Relaxed crystal structures

MnAl3As4 (P-43m), relaxed in r2SCAN:
{"group": "P-43m", "cell": {"a": 5.695}, "sites": [["Mn", "1a", 0, 0, 0], ["Al", "3c", 0, 0.5, 0.5], ["As", "4e", 0.2516, 0.2516, 0.2516]]}

KMgMnAs2 (I-4m2), relaxed in r2SCAN:
{"group": "I-4m2", "cell": {"a": 4.361, "c": 13.1}, "sites": [["K", "2a", 0, 0, 0], ["Mn", "2c", 0, 0.5, 0.25], ["Mg", "2d", 0, 0.5, 0.75], ["As", "4e", 0, 0, 0.3563]]}

RbMnZnAs2 (I-4m2), relaxed in r2SCAN:
{"group": "I-4m2", "cell": {"a": 4.146, "c": 14.324}, "sites": [["Rb", "2a", 0, 0, 0], ["Mn", "2c", 0, 0.5, 0.25], ["Zn", "2d", 0, 0.5, 0.75], ["As", "4e", 0, 0, 0.3505]]}

CsLiMnAs2 (I-4m2), relaxed in r2SCAN:
{"group": "I-4m2", "cell": {"a": 4.309, "c": 14.233}, "sites": [["Cs", "2a", 0, 0, 0], ["Mn", "2c", 0, 0.5, 0.25], ["Li", "2d", 0, 0.5, 0.75], ["As", "4e", 0, 0, 0.3358]]}

Cs2Mn2ZnAlAs4 (C222), relaxed in r2SCAN:
{"group": "C222", "cell": {"a": 5.872, "b": 15.47, "c": 5.868}, "sites": [["Zn", "2a", 0, 0, 0], ["Al", "2c", 0.5, 0, 0.5], ["Mn", "2b", 0, 0.5, 0], ["Mn", "2d", 0, 0, 0.5], ["Cs", "4k", 0.25, 0.25, 0.7532], ["As", "8l", 0.2544, 0.0958, 0.2546]]}

CsRbMn2Zn2As4 (C222), relaxed in r2SCAN:
{"group": "C222", "cell": {"a": 5.897, "b": 14.692, "c": 5.893}, "sites": [["Rb", "2a", 0, 0, 0], ["Cs", "2c", 0.5, 0, 0.5], ["Mn", "4k", 0.25, 0.25, 0.2501], ["Zn", "4k", 0.25, 0.25, 0.7498], ["As", "4g", 0, 0.3469, 0], ["As", "4h", 0, 0.1529, 0.5]]}

Rb2MgMn2ZnAs4 (C222), relaxed in r2SCAN:
{"group": "C222", "cell": {"a": 6.046, "b": 14.027, "c": 6.048}, "sites": [["Zn", "2a", 0, 0, 0], ["Mg", "2c", 0.5, 0, 0.5], ["Mn", "2b", 0, 0.5, 0], ["Mn", "2d", 0, 0, 0.5], ["Rb", "4k", 0.25, 0.25, 0.7526], ["As", "8l", 0.2423, 0.0997, 0.243]]}

RbMnZnAs2 (Cccm), relaxed in r2SCAN:
{"group": "Cccm", "cell": {"a": 5.859, "b": 14.275, "c": 5.908}, "sites": [["Mn", "4a", 0, 0, 0.25], ["Zn", "4b", 0, 0.5, 0.25], ["Rb", "4f", 0.25, 0.75, 0], ["As", "8l", 0.2439, 0.099, 0]]}

RbMnZnAs2 (Pnma), relaxed in r2SCAN:
{"group": "Pnma", "cell": {"a": 9.854, "b": 4.222, "c": 11.246}, "sites": [["Rb", "4c", 0.2398, 0.25, 0.3289], ["Zn", "4c", 0.0425, 0.25, 0.6251], ["Mn", "4c", 0.0968, 0.25, 0.047], ["As", "4c", 0.4695, 0.25, 0.6521], ["As", "4c", 0.3567, 0.25, 0.049]]}

RbMnZnAs2 (P42/mmc), relaxed in r2SCAN:
{"group": "P4_2/mmc", "cell": {"a": 4.143, "c": 14.319}, "sites": [["Rb", "2c", 0, 0.5, 0], ["Mn", "2e", 0, 0, 0.25], ["Zn", "2f", 0.5, 0.5, 0.25], ["As", "4i", 0, 0.5, 0.3508]]}
